Relaxed point defects in Si4InS (R-3m)

Each is one defect in a periodic cell, named by the atoms that it adds and removes. Nearby atoms may have rearranged, and its site needn't be the most stable one. Unless it was free, the lattice is the bulk crystal's, which may come from another functional.

One interstitial In atom (In15S14Si56, charge +3), relaxed in r2SCAN+rVV10:
85
Lattice="-7.7054 -6.6731 0 1.9263 -10.0096 0 -3.8527 -2.2244 20.7163" pbc="T T T"
Si -1.927 -3.338 1.149
Si -3.853 -13.343 1.172
Si -5.778 -10.017 1.17
Si -1.922 -10 1.166
Si -7.713 -6.681 1.181
Si -3.865 -6.667 1.172
Si -0.01 -6.668 1.191
Si -5.773 -14.463 1.923
Si -3.834 -11.12 1.929
Si -0.001 -11.14 1.936
Si -5.776 -7.802 1.932
Si -1.936 -7.781 1.937
Si -3.837 -4.446 1.932
Si -0.001 -4.442 1.938
Si -5.781 -14.456 4.265
Si -7.718 -11.099 4.294
Si -3.842 -11.104 4.28
Si -0.016 -11.138 4.293
Si -5.777 -7.801 4.283
Si -1.952 -7.779 4.285
Si -3.835 -4.444 4.286
Si -5.771 -12.223 4.976
Si -0.008 -8.901 4.975
Si -5.765 -5.568 4.975
Si -1.94 -12.246 5.078
Si -7.703 -8.88 5.078
Si -3.851 -8.9 5.086
Si -1.906 -5.569 5.074
In -5.761 -12.14 7.512
In -0.079 -8.924 7.508
In -5.704 -5.609 7.508
In -1.855 -12.175 7.678
In -7.696 -8.987 7.678
In -3.855 -8.89 7.677
In -2.013 -5.52 7.672
S -7.617 -13.38 8.759
S -3.934 -13.402 8.776
S -7.706 -6.569 8.763
S -5.767 -10.036 8.883
S -1.902 -9.98 8.877
S -3.885 -6.66 8.881
S -1.927 -3.335 8.911
In -5.781 -14.462 10.355
S -1.956 -12.266 11.834
S -7.721 -8.869 11.829
S -3.855 -8.901 11.802
S -1.898 -5.576 11.831
S -7.624 -15.515 11.938
S -5.78 -12.34 11.945
S -5.869 -5.529 11.949
In -2 -10.07 13.034
In -9.633 -10.018 13.035
In -5.794 -9.923 13.034
In -3.77 -6.716 13.04
In -7.781 -13.296 13.203
In -3.777 -13.322 13.202
In -7.723 -6.767 13.202
Si -9.636 -10.009 15.625
Si -5.782 -10.029 15.634
Si -1.915 -9.999 15.634
Si -3.875 -6.667 15.639
Si -7.722 -13.338 15.736
Si -3.845 -13.342 15.736
Si -7.714 -6.685 15.737
Si -5.778 -14.461 16.445
Si -7.709 -11.106 16.429
Si -3.838 -11.106 16.42
Si -9.643 -7.804 16.432
Si -5.767 -7.81 16.419
Si -1.945 -7.791 16.425
Si -3.829 -4.456 16.427
Si -9.648 -14.462 18.779
Si -5.784 -14.453 18.787
Si -7.709 -11.108 18.78
Si -3.851 -11.105 18.778
Si -9.651 -7.787 18.782
Si -5.779 -7.792 18.774
Si -3.844 -4.452 18.775
Si -7.704 -15.573 19.537
Si -9.621 -12.241 19.539
Si -5.771 -12.226 19.532
Si -1.93 -12.243 19.547
Si -7.708 -8.892 19.54
Si -5.769 -5.565 19.521
Si -3.853 -8.896 19.562

One interstitial In atom (In15S14Si56, charge -1), relaxed in r2SCAN+rVV10:
85
Lattice="-7.7054 -6.6731 0 1.9263 -10.0096 0 -3.8527 -2.2244 20.7163" pbc="T T T"
Si -3.823 -13.324 1.131
Si -7.698 -6.663 1.148
Si -3.857 -6.657 1.135
Si -1.91 -3.345 1.126
Si -5.766 -10.002 1.162
Si -1.916 -9.995 1.154
Si 0.008 -6.663 1.158
Si -5.736 -14.438 1.892
Si -3.826 -11.113 1.938
Si 0.018 -11.138 1.902
Si -5.766 -7.774 1.936
Si -1.932 -7.768 1.916
Si -3.83 -4.436 1.928
Si 0.021 -4.445 1.937
Si -5.714 -14.423 4.249
Si 0.019 -11.147 4.241
Si -7.681 -11.096 4.3
Si -3.841 -11.087 4.294
Si -5.762 -7.752 4.29
Si -1.956 -7.75 4.284
Si -3.822 -4.423 4.282
Si 0.03 -8.911 4.876
Si -5.744 -12.205 5.088
Si -1.906 -12.208 5.062
Si -7.675 -8.871 5.081
Si -5.715 -5.549 5.111
Si -1.893 -5.525 5.102
Si -3.866 -8.885 5.15
In -6.268 -15.087 7.168
In -1.398 -8.373 7.212
In -5.698 -12.208 7.697
In -1.911 -12.136 7.653
In -7.743 -8.814 7.677
In -1.839 -5.437 7.716
In -4.136 -8.965 7.804
In -5.447 -5.57 7.754
S -7.665 -13.343 8.909
S -3.734 -13.323 8.887
S -1.942 -3.229 8.888
S -5.976 -10.064 9.002
S -2.132 -10.073 8.984
S -7.433 -6.724 8.967
S -3.677 -6.698 9.005
S -7.682 -15.627 11.844
S -5.747 -12.291 11.868
S -1.896 -12.279 11.872
S -7.683 -8.942 11.877
S -3.842 -8.942 11.879
S -5.748 -5.601 11.878
S -1.894 -5.604 11.872
In -7.675 -13.411 13.026
In -3.816 -13.392 13.045
In -9.607 -10.056 13.05
In -5.76 -10.069 13.042
In -1.898 -10.054 13.03
In -7.682 -6.715 13.034
In -3.822 -6.717 13.041
Si -7.691 -13.382 15.61
Si -3.831 -13.377 15.621
Si -5.765 -10.053 15.617
Si -9.615 -10.044 15.624
Si -1.913 -10.044 15.613
Si -7.689 -6.706 15.615
Si -3.835 -6.709 15.617
Si -5.753 -14.492 16.383
Si -7.683 -11.164 16.394
Si -3.827 -11.158 16.396
Si -9.611 -7.82 16.387
Si -5.757 -7.83 16.378
Si -1.902 -7.825 16.391
Si -3.828 -4.489 16.394
Si -9.614 -14.483 18.743
Si -5.757 -14.478 18.728
Si -7.693 -11.147 18.746
Si -3.835 -11.141 18.749
Si -9.622 -7.803 18.732
Si -5.769 -7.816 18.726
Si -3.837 -4.476 18.741
Si -7.671 -15.59 19.502
Si -9.61 -12.263 19.527
Si -5.755 -12.259 19.521
Si -1.902 -12.262 19.514
Si -7.692 -8.918 19.506
Si -3.832 -8.918 19.526
Si -5.754 -5.599 19.497

One interstitial Si atom (In14S14Si57, charge +4), loosely relaxed in r2SCAN+rVV10:
85
Lattice="-7.7054 -6.6731 0 1.9263 -10.0096 0 -3.8527 -2.2244 20.7163" pbc="T T T"
Si -3.819 -13.329 1.148
Si -5.776 -10.005 1.195
Si -1.933 -10.009 1.182
Si -7.698 -6.674 1.168
Si -3.875 -6.651 1.162
Si 0.003 -6.661 1.178
Si -1.923 -3.365 1.155
Si -5.736 -14.441 1.875
Si 0.011 -11.156 1.882
Si -1.945 -7.767 1.891
Si -3.846 -11.127 1.962
Si -5.768 -7.786 1.959
Si -3.84 -4.448 1.976
Si 0.011 -4.446 1.965
Si -5.718 -14.416 4.214
Si 0.01 -11.178 4.221
Si -1.977 -7.746 4.231
Si -7.708 -11.102 4.343
Si -3.855 -11.128 4.337
Si -5.761 -7.78 4.33
Si -3.847 -4.439 4.374
Si 0.015 -8.892 4.658
Si -5.789 -12.243 5.09
Si -1.905 -12.204 5.102
Si -7.69 -8.867 5.096
Si -3.822 -8.91 5.088
Si -5.791 -5.563 5.097
Si -1.9 -5.575 5.109
In 0.024 -8.878 7.119
In -1.809 -12.294 7.703
In -5.63 -12.183 7.686
In -7.731 -9.017 7.696
In -3.954 -8.798 7.683
In -2.045 -5.61 7.717
In -5.759 -5.429 7.701
S -7.68 -13.602 8.899
S -3.771 -13.268 8.943
S -5.772 -10.008 8.934
S -1.685 -9.841 8.884
S -7.936 -6.538 8.906
S -3.954 -6.66 8.956
S -1.891 -3.419 8.957
Si -7.703 -15.554 9.924
S -5.778 -12.259 11.821
S -1.941 -12.228 11.828
S -7.71 -8.891 11.824
S -3.842 -8.901 11.826
S -5.764 -5.587 11.836
S -1.903 -5.551 11.828
S -7.7 -15.575 12.028
In -3.86 -13.383 13.041
In -9.647 -9.982 13.042
In -5.778 -10.022 13.013
In -3.803 -6.678 13.045
In -2.127 -10.13 13.148
In -7.495 -6.795 13.146
In -7.699 -13.109 13.152
Si -3.842 -13.336 15.627
Si -9.635 -10.016 15.629
Si -5.783 -10.014 15.616
Si -3.86 -6.666 15.63
Si -7.707 -13.342 15.701
Si -1.932 -10.001 15.699
Si -7.713 -6.668 15.693
Si -5.752 -14.445 16.406
Si -7.7 -11.107 16.42
Si -3.863 -11.126 16.421
Si -9.633 -7.803 16.407
Si -5.766 -7.801 16.4
Si -1.937 -7.773 16.421
Si -3.847 -4.451 16.404
Si -9.631 -14.447 18.777
Si -5.767 -14.447 18.757
Si -7.711 -11.107 18.779
Si -3.862 -11.117 18.781
Si -9.64 -7.776 18.758
Si -5.779 -7.791 18.753
Si -3.852 -4.448 18.765
Si -7.681 -15.561 19.512
Si -9.625 -12.228 19.549
Si -5.782 -12.232 19.542
Si -1.92 -12.236 19.529
Si -7.71 -8.881 19.528
Si -3.845 -8.891 19.538
Si -5.771 -5.576 19.517

One interstitial Si atom (In14S14Si57, charge -2), loosely relaxed in r2SCAN+rVV10:
85
Lattice="-7.7054 -6.6731 0 1.9263 -10.0096 0 -3.8527 -2.2244 20.7163" pbc="T T T"
Si -3.848 -13.355 1.15
Si -5.782 -10.007 1.132
Si -1.93 -10.024 1.137
Si -7.711 -6.675 1.139
Si -3.861 -6.678 1.131
Si -0.016 -6.657 1.148
Si -1.921 -3.326 1.114
Si -5.784 -14.463 1.917
Si -3.851 -11.129 1.917
Si 0.014 -11.124 1.936
Si -5.78 -7.793 1.927
Si -1.926 -7.798 1.909
Si -3.823 -4.448 1.887
Si 0.007 -4.44 1.922
Si -3.818 -4.428 4.214
Si -5.783 -14.466 4.265
Si -7.691 -11.094 4.268
Si -3.849 -11.117 4.264
Si 0.025 -11.102 4.293
Si -5.792 -7.779 4.276
Si -1.917 -7.796 4.255
Si -5.766 -12.244 5.024
Si -1.9 -12.225 5.013
Si -3.851 -8.893 5.031
Si -1.903 -5.563 4.991
Si -5.722 -5.532 4.968
Si -7.695 -8.902 5.123
Si 0.002 -8.886 5.104
In -5.775 -5.575 7.52
In -5.739 -12.287 7.603
In -1.895 -12.184 7.587
In -3.877 -8.889 7.611
In -1.92 -5.554 7.554
In 0.048 -8.864 7.739
In -7.672 -8.888 7.76
S -3.773 -13.331 8.714
S -3.794 -6.666 8.719
S -7.719 -13.24 8.79
S -5.721 -10.104 8.785
S -1.976 -9.987 8.772
Si -7.618 -6.632 8.845
S -1.982 -3.384 8.76
S -6.686 -6.053 10.627
S -7.966 -15.557 11.841
S -5.835 -12.281 11.809
S -1.96 -12.242 11.8
S -7.857 -9.105 11.838
S -3.995 -8.976 11.798
S -1.975 -5.595 11.794
In -7.828 -6.737 12.758
In -7.754 -13.371 13.012
In -5.898 -10.052 13.025
In -3.886 -13.094 13.097
In -2.066 -10.047 13.052
In -3.644 -6.881 13.084
In -2.061 -3.429 13.058
S -5.629 -5.499 13.473
Si -7.794 -6.703 15.448
Si -7.744 -13.362 15.606
Si -9.69 -10.029 15.629
Si -5.819 -10.019 15.615
Si -1.984 -10.035 15.647
Si -3.886 -13.28 15.666
Si -3.818 -6.736 15.656
Si -5.8 -14.499 16.313
Si -5.836 -7.774 16.312
Si -7.74 -11.139 16.37
Si -9.658 -7.799 16.377
Si -3.893 -4.482 16.366
Si -3.899 -11.102 16.474
Si -1.916 -7.827 16.454
Si -5.8 -14.474 18.68
Si -7.723 -11.129 18.722
Si -9.661 -7.795 18.726
Si -5.814 -7.778 18.678
Si -3.87 -4.454 18.707
Si -9.623 -14.478 18.78
Si -3.881 -11.095 18.795
Si -7.694 -15.592 19.527
Si -5.792 -12.258 19.503
Si -9.64 -12.24 19.506
Si -1.94 -12.246 19.513
Si -7.716 -8.906 19.495
Si -3.877 -8.873 19.526
Si -5.787 -5.562 19.481

One interstitial Si atom (In14S14Si57, charge +3, atomic moments summing to 0.6 μB), loosely relaxed in r2SCAN+rVV10:
85
Lattice="-7.7054 -6.6731 0 1.9263 -10.0096 0 -3.8527 -2.2244 20.7163" pbc="T T T"
Si -3.826 -13.331 1.143
Si -5.78 -10.005 1.185
Si -1.936 -10.01 1.18
Si -7.702 -6.674 1.163
Si -3.872 -6.655 1.157
Si 0 -6.665 1.176
Si -1.924 -3.359 1.151
Si -5.741 -14.444 1.881
Si 0.008 -11.151 1.888
Si -5.772 -7.785 1.948
Si -1.944 -7.771 1.898
Si -3.85 -11.127 1.955
Si -3.842 -4.449 1.958
Si 0.01 -4.448 1.956
Si -5.726 -14.419 4.219
Si 0.004 -11.172 4.227
Si -1.978 -7.747 4.238
Si -7.709 -11.104 4.324
Si -3.86 -11.123 4.323
Si -5.772 -7.776 4.311
Si -3.849 -4.438 4.339
Si 0.01 -8.89 4.699
Si -5.789 -12.24 5.082
Si -1.915 -12.213 5.085
Si -7.694 -8.873 5.083
Si -3.84 -8.902 5.08
Si -5.783 -5.559 5.08
Si -1.907 -5.565 5.093
In 0.022 -8.885 7.165
In -1.852 -12.286 7.678
In -5.687 -12.209 7.68
In -7.712 -8.968 7.683
In -3.924 -8.829 7.675
In -1.998 -5.57 7.698
In -5.742 -5.476 7.678
S -1.733 -9.877 8.829
S -7.689 -13.563 8.868
S -3.796 -13.294 8.909
S -5.776 -10.019 8.909
S -3.902 -6.659 8.923
S -7.88 -6.553 8.854
S -1.897 -3.374 8.925
Si -7.705 -15.568 10.004
S -5.78 -12.253 11.833
S -1.94 -12.22 11.838
S -7.703 -8.88 11.833
S -3.834 -8.902 11.835
S -5.763 -5.588 11.844
S -1.896 -5.544 11.841
S -7.695 -15.558 12.191
In -3.859 -13.38 13.039
In -9.641 -9.973 13.041
In -5.774 -10.015 13.018
In -3.799 -6.677 13.042
In -7.696 -13.099 13.178
In -2.122 -10.126 13.169
In -7.491 -6.79 13.17
Si -3.842 -13.34 15.626
Si -9.634 -10.016 15.628
Si -5.78 -10.013 15.622
Si -3.858 -6.669 15.628
Si -7.705 -13.335 15.715
Si -1.937 -10.009 15.712
Si -7.702 -6.675 15.708
Si -5.751 -14.449 16.41
Si -7.699 -11.104 16.429
Si -3.865 -11.133 16.43
Si -9.63 -7.805 16.411
Si -5.757 -7.803 16.414
Si -1.935 -7.776 16.422
Si -3.845 -4.453 16.403
Si -9.634 -14.449 18.775
Si -5.768 -14.449 18.759
Si -7.71 -11.107 18.781
Si -3.865 -11.122 18.784
Si -9.639 -7.779 18.76
Si -5.775 -7.793 18.763
Si -3.852 -4.448 18.762
Si -7.685 -15.562 19.511
Si -9.626 -12.23 19.543
Si -5.783 -12.235 19.545
Si -1.921 -12.238 19.527
Si -7.707 -8.884 19.529
Si -3.844 -8.897 19.541
Si -5.768 -5.574 19.518

One interstitial Si atom (In14S14Si57, charge -1, atomic moments summing to 0.5 μB), loosely relaxed in r2SCAN+rVV10:
85
Lattice="-7.7054 -6.6731 0 1.9263 -10.0096 0 -3.8527 -2.2244 20.7163" pbc="T T T"
Si -5.791 -10.009 1.132
Si -1.939 -10.025 1.136
Si -7.721 -6.682 1.141
Si -3.869 -6.679 1.133
Si -0.021 -6.665 1.145
Si -1.941 -3.334 1.137
Si -3.858 -13.357 1.157
Si -5.79 -14.469 1.915
Si -3.859 -11.13 1.916
Si 0.001 -11.126 1.936
Si -5.786 -7.793 1.92
Si -1.935 -7.799 1.902
Si -3.85 -4.46 1.92
Si -0.002 -4.448 1.911
Si -1.938 -7.792 4.246
Si -5.805 -14.462 4.267
Si -7.705 -11.109 4.251
Si -3.86 -11.118 4.262
Si 0.009 -11.106 4.292
Si -5.8 -7.793 4.271
Si -3.851 -4.442 4.265
Si -5.777 -12.239 5.024
Si -1.916 -12.224 5.021
Si -3.858 -8.896 5.03
Si -5.778 -5.561 5.005
Si -1.913 -5.567 5
Si -7.705 -8.917 5.083
Si -0.021 -8.882 5.08
In -5.733 -12.253 7.601
In -1.874 -12.167 7.588
In -3.851 -8.889 7.607
In -5.715 -5.535 7.601
In -1.891 -5.526 7.56
In -7.621 -8.931 7.684
In 0.013 -8.794 7.689
S -3.769 -13.295 8.734
S -3.765 -6.661 8.734
S -7.7 -13.217 8.81
S -5.698 -10.079 8.805
S -1.948 -9.974 8.781
Si -7.742 -6.694 8.84
S -1.944 -3.348 8.759
S -6.676 -6.059 10.477
S -7.894 -15.565 11.824
S -5.816 -12.267 11.806
S -1.942 -12.246 11.795
S -7.82 -9.054 11.829
S -3.947 -8.963 11.795
S -1.952 -5.585 11.798
In -7.841 -6.75 12.833
In -7.73 -13.364 13.012
In -5.86 -10.038 13.022
In -2.025 -10.049 13.042
In -3.872 -13.088 13.103
In -9.735 -10.087 13.056
In -3.629 -6.87 13.094
S -5.684 -5.53 13.356
Si -7.799 -6.715 15.499
Si -7.74 -13.367 15.607
Si -9.686 -10.032 15.632
Si -5.819 -10.024 15.613
Si -1.977 -10.037 15.642
Si -3.889 -13.289 15.666
Si -3.826 -6.74 15.659
Si -5.801 -14.503 16.326
Si -5.834 -7.786 16.328
Si -7.737 -11.144 16.372
Si -9.667 -7.809 16.398
Si -1.916 -7.829 16.448
Si -3.894 -4.487 16.364
Si -3.895 -11.107 16.463
Si -5.805 -14.478 18.691
Si -7.728 -11.132 18.725
Si -9.669 -7.802 18.742
Si -5.817 -7.784 18.693
Si -3.882 -4.463 18.715
Si -9.628 -14.482 18.778
Si -3.885 -11.102 18.788
Si -7.7 -15.596 19.532
Si -5.798 -12.26 19.502
Si -1.95 -12.253 19.514
Si -9.645 -12.243 19.503
Si -7.722 -8.909 19.499
Si -3.878 -8.883 19.523
Si -5.8 -5.57 19.497

One interstitial S atom (In14S15Si56, charge +2), loosely relaxed in r2SCAN+rVV10:
85
Lattice="-7.7054 -6.6731 0 1.9263 -10.0096 0 -3.8527 -2.2244 20.7163" pbc="T T T"
Si -3.982 -13.341 0.987
Si -3.914 -6.817 1.051
Si -0.068 -6.707 1.132
Si -5.818 -10.084 1.178
Si -1.981 -10.037 1.159
Si -7.786 -6.724 1.174
Si -1.96 -3.365 1.182
Si -3.954 -4.555 1.525
Si -5.841 -14.494 1.912
Si -5.841 -7.848 1.907
Si -1.972 -7.81 1.937
Si -3.856 -11.186 1.961
Si -0.079 -11.164 1.99
Si -0.041 -4.511 1.964
S -4.829 -4.287 3.546
Si -5.962 -14.407 4.296
Si -7.666 -11.101 4.32
Si -5.781 -7.884 4.267
Si -2.012 -7.768 4.296
Si -3.802 -11.159 4.35
Si 0.016 -11.096 4.352
Si -5.973 -5.644 4.872
Si -5.745 -12.216 5.13
Si -7.703 -8.895 5.117
Si -3.858 -8.922 5.125
Si -0.108 -8.87 5.113
Si -1.741 -5.633 5.27
Si -3.575 -4.241 5.301
Si -1.851 -11.939 5.496
In -5.493 -5.305 7.538
In -5.698 -12.129 7.716
In -7.593 -8.814 7.69
In -3.772 -8.807 7.717
In 0.052 -8.748 7.694
In -1.726 -5.499 7.884
In -1.798 -11.933 8.067
S -7.487 -6.478 8.589
S -3.784 -6.554 8.828
S -3.76 -13.236 8.877
S -5.69 -9.914 8.879
S -1.775 -3.217 8.944
S -7.515 -13.281 8.985
S -1.833 -9.688 9.069
S -5.817 -5.567 11.825
S -1.946 -5.573 11.844
S -7.705 -15.593 11.856
S -5.788 -12.227 11.862
S -1.946 -12.243 11.851
S -7.722 -8.892 11.859
S -3.881 -8.903 11.862
In -7.715 -13.361 13.002
In -3.872 -13.367 13.017
In -9.644 -10.024 13.013
In -5.802 -10.011 13.036
In -1.942 -10.012 13.014
In -7.711 -6.68 13.041
In -3.892 -6.668 12.997
Si -7.751 -13.375 15.583
Si -3.895 -13.363 15.604
Si -9.684 -10.038 15.6
Si -5.829 -10.028 15.617
Si -1.981 -10.028 15.6
Si -7.759 -6.694 15.62
Si -3.921 -6.676 15.577
Si -7.75 -11.162 16.347
Si -1.991 -7.791 16.32
Si -5.814 -14.479 16.366
Si -3.895 -11.145 16.373
Si -9.685 -7.817 16.361
Si -5.821 -7.804 16.37
Si -3.896 -4.473 16.382
Si -9.739 -14.461 18.666
Si -5.839 -14.473 18.723
Si -7.77 -11.179 18.698
Si -3.915 -11.149 18.731
Si -9.712 -7.819 18.715
Si -5.845 -7.809 18.724
Si -3.913 -4.476 18.749
Si -7.808 -15.572 19.383
Si -7.766 -8.957 19.428
Si -9.683 -12.272 19.517
Si -5.831 -12.259 19.514
Si -1.992 -12.266 19.523
Si -3.914 -8.926 19.491
Si -5.841 -5.594 19.52

One interstitial S atom (In14S15Si56, charge -2), loosely relaxed in r2SCAN+rVV10:
85
Lattice="-7.7054 -6.6731 0 1.9263 -10.0096 0 -3.8527 -2.2244 20.7163" pbc="T T T"
Si -5.777 -10.022 1.125
Si -7.695 -6.657 1.126
Si 0.002 -6.675 1.147
Si -1.953 -3.328 1.129
Si -3.848 -13.343 1.174
Si -1.932 -10.01 1.153
Si -3.853 -6.66 1.153
Si 0.026 -11.111 1.883
Si -5.77 -7.807 1.877
Si -1.92 -7.785 1.924
Si -0.015 -4.437 1.876
Si -5.773 -14.458 1.957
Si -3.845 -11.122 1.964
Si -3.845 -4.45 1.974
Si -7.719 -11.11 4.211
Si 0.023 -11.104 4.213
Si -5.774 -7.784 4.21
Si -5.768 -14.428 4.313
Si -3.839 -11.144 4.325
Si -1.926 -7.778 4.278
Si -3.882 -4.433 4.345
Si -7.69 -8.89 4.98
Si -3.855 -8.9 5
Si 0.017 -8.897 4.997
Si -1.916 -5.548 5.022
Si -5.836 -12.184 5.121
Si -1.834 -12.191 5.133
Si -5.79 -5.634 5.144
S -3.847 -13.348 6.516
In -7.696 -8.888 7.574
In -0.023 -8.916 7.587
In -3.862 -8.849 7.588
In -1.881 -5.554 7.608
In -5.692 -12.257 7.88
In -1.991 -12.281 7.885
In -5.794 -5.472 7.898
S -7.719 -13.401 8.845
S -5.761 -9.914 8.844
S -1.961 -9.945 8.837
S -7.788 -6.703 8.849
S -3.781 -6.66 8.847
S -1.847 -3.37 8.847
S -3.846 -13.34 9.542
S -7.695 -15.565 11.876
S -5.845 -12.207 11.908
S -1.862 -12.207 11.9
S -7.708 -8.905 11.872
S -3.845 -8.925 11.882
S -5.776 -5.643 11.902
S -1.951 -5.569 11.876
In -3.85 -13.356 12.916
In -7.742 -13.349 13.057
In -9.609 -10.027 13.063
In -5.786 -9.994 13.06
In -1.901 -10 13.058
In -7.719 -6.696 13.056
In -3.842 -6.714 13.064
Si -3.861 -13.353 15.543
Si -7.72 -13.35 15.626
Si -9.634 -10.015 15.635
Si -5.786 -10.009 15.629
Si -1.931 -10.015 15.627
Si -7.711 -6.679 15.624
Si -3.852 -6.683 15.634
Si -5.773 -14.458 16.369
Si -7.701 -11.131 16.405
Si -3.852 -11.145 16.374
Si -9.626 -7.791 16.4
Si -5.776 -7.792 16.402
Si -1.921 -7.802 16.407
Si -3.862 -4.453 16.38
Si -9.633 -14.469 18.745
Si -5.786 -14.454 18.721
Si -7.71 -11.121 18.748
Si -3.859 -11.133 18.726
Si -9.629 -7.779 18.742
Si -5.78 -7.786 18.745
Si -3.865 -4.447 18.732
Si -7.693 -15.571 19.534
Si -9.631 -12.248 19.502
Si -5.776 -12.241 19.521
Si -1.913 -12.232 19.504
Si -7.698 -8.898 19.525
Si -3.847 -8.913 19.515
Si -5.789 -5.56 19.508

One interstitial S atom (In14S15Si56, charge +1, atomic moments summing to 0.4 μB), loosely relaxed in r2SCAN+rVV10:
85
Lattice="-7.7054 -6.6731 0 1.9263 -10.0096 0 -3.8527 -2.2244 20.7163" pbc="T T T"
Si -3.966 -13.336 1.009
Si -3.909 -6.8 1.064
Si -0.064 -6.693 1.126
Si -5.807 -10.076 1.155
Si -1.973 -10.028 1.16
Si -7.771 -6.711 1.163
Si -1.963 -3.359 1.201
Si -3.957 -4.548 1.591
Si -5.84 -14.479 1.904
Si -5.833 -7.851 1.901
Si -1.965 -7.8 1.942
Si -3.85 -11.174 1.966
Si -0.061 -11.146 1.983
Si -0.025 -4.495 1.957
S -4.829 -4.335 3.619
Si -5.798 -7.877 4.248
Si -5.968 -14.405 4.267
Si -7.633 -11.098 4.31
Si 0.031 -11.059 4.339
Si -2.018 -7.748 4.302
Si -3.777 -11.15 4.351
Si -6.051 -5.678 4.941
Si -5.717 -12.218 5.111
Si -7.706 -8.892 5.105
Si -3.869 -8.906 5.108
Si -0.108 -8.846 5.107
Si -1.711 -5.605 5.243
Si -1.809 -11.93 5.45
Si -3.563 -4.242 5.378
In -5.547 -5.347 7.51
In -5.7 -12.143 7.698
In -7.612 -8.804 7.684
In -3.784 -8.809 7.7
In 0.06 -8.773 7.696
In -1.734 -5.516 7.845
In -1.811 -11.94 8.013
S -7.535 -6.514 8.679
S -3.797 -6.56 8.809
S -3.763 -13.255 8.85
S -5.703 -9.923 8.862
S -1.797 -3.234 8.918
S -7.521 -13.289 8.974
S -1.852 -9.701 9.053
S -1.945 -12.246 11.849
S -5.814 -5.565 11.831
S -1.946 -5.577 11.844
S -7.71 -15.591 11.86
S -5.787 -12.23 11.861
S -7.725 -8.9 11.863
S -3.885 -8.902 11.86
In -7.715 -13.36 13.005
In -3.871 -13.364 13.02
In -9.649 -10.028 13.017
In -5.801 -10.014 13.036
In -1.947 -10.017 13.012
In -7.713 -6.681 13.036
In -3.89 -6.669 13.001
Si -7.752 -13.374 15.585
Si -3.896 -13.365 15.604
Si -9.687 -10.04 15.603
Si -5.828 -10.028 15.615
Si -1.982 -10.033 15.593
Si -7.758 -6.694 15.614
Si -3.918 -6.679 15.58
Si -1.988 -7.801 16.326
Si -5.815 -14.48 16.37
Si -7.749 -11.16 16.353
Si -3.895 -11.148 16.377
Si -9.683 -7.818 16.363
Si -5.821 -7.804 16.373
Si -3.899 -4.477 16.391
Si -9.73 -14.465 18.666
Si -5.837 -14.471 18.725
Si -7.765 -11.17 18.7
Si -3.911 -11.146 18.731
Si -9.705 -7.813 18.714
Si -5.843 -7.805 18.724
Si -3.914 -4.477 18.756
Si -7.799 -15.571 19.403
Si -7.762 -8.949 19.441
Si -9.676 -12.276 19.509
Si -5.827 -12.256 19.518
Si -1.984 -12.263 19.522
Si -3.913 -8.921 19.491
Si -5.843 -5.594 19.537

In in place of one Si atom (In15S14Si55, charge +1), relaxed in r2SCAN+rVV10:
84
Lattice="-7.7054 -6.6731 0 1.9263 -10.0096 0 -3.8527 -2.2244 20.7163" pbc="T T T"
Si -1.938 -9.985 1.145
Si -3.838 -6.645 1.135
Si -3.847 -13.33 1.163
Si -5.774 -9.989 1.177
Si -7.701 -6.665 1.182
Si 0.002 -6.662 1.182
Si -1.934 -3.31 1.173
Si -5.76 -14.439 1.947
Si -3.845 -11.107 1.944
Si -0.017 -11.083 1.931
Si -5.736 -7.75 1.928
Si -1.924 -7.763 1.948
Si -3.843 -4.432 1.944
Si 0.003 -4.412 1.95
Si -5.749 -14.564 4.304
Si -3.91 -11.177 4.299
Si -0.123 -11.121 4.269
Si -5.658 -7.798 4.265
Si -1.923 -7.839 4.309
Si -0.028 -4.69 4.284
Si -3.858 -4.452 4.301
Si -5.788 -12.331 5.072
Si -1.982 -12.244 5.073
Si -3.812 -8.956 5.077
Si 0.007 -8.919 5.065
Si -5.73 -5.611 5.072
Si -1.979 -5.617 5.088
In -7.709 -8.93 5.162
In -5.773 -12.27 7.672
In -1.916 -12.279 7.666
In -3.853 -8.956 7.671
In 0.021 -8.946 7.658
In -5.775 -5.616 7.665
In -1.948 -5.592 7.687
In -7.706 -8.995 7.907
S -7.71 -13.38 8.814
S -3.848 -13.396 8.82
S -1.899 -10.052 8.826
S -3.861 -6.739 8.842
S -5.695 -10.108 8.94
S -7.695 -6.668 8.896
S -2.009 -3.424 8.948
S -7.718 -15.559 11.876
S -5.792 -12.226 11.884
S -1.946 -12.22 11.876
S -7.718 -8.882 11.881
S -3.867 -8.884 11.884
S -1.935 -5.55 11.873
S -5.795 -5.541 11.877
In -7.718 -13.338 13.044
In -3.863 -13.333 13.048
In -9.648 -9.999 13.035
In -5.79 -10.002 13.044
In -1.937 -9.999 13.041
In -7.716 -6.656 13.043
In -3.864 -6.655 13.036
Si -7.711 -13.311 15.63
Si -3.857 -13.307 15.639
Si -9.639 -9.971 15.622
Si -5.784 -9.974 15.632
Si -1.93 -9.97 15.63
Si -7.71 -6.637 15.63
Si -3.854 -6.632 15.624
Si -5.776 -14.424 16.395
Si -7.708 -11.087 16.386
Si -3.847 -11.081 16.397
Si -9.629 -7.751 16.392
Si -5.77 -7.747 16.384
Si -1.925 -7.748 16.395
Si -3.847 -4.411 16.396
Si -7.714 -11.078 18.742
Si -5.771 -7.741 18.743
Si -9.63 -14.419 18.757
Si -5.78 -14.418 18.755
Si -3.852 -11.083 18.764
Si -9.632 -7.746 18.751
Si -3.853 -4.41 18.759
Si -7.696 -15.534 19.524
Si -9.625 -12.196 19.531
Si -5.783 -12.188 19.51
Si -1.915 -12.196 19.534
Si -7.687 -8.852 19.504
Si -3.842 -8.853 19.529
Si -5.771 -5.52 19.528
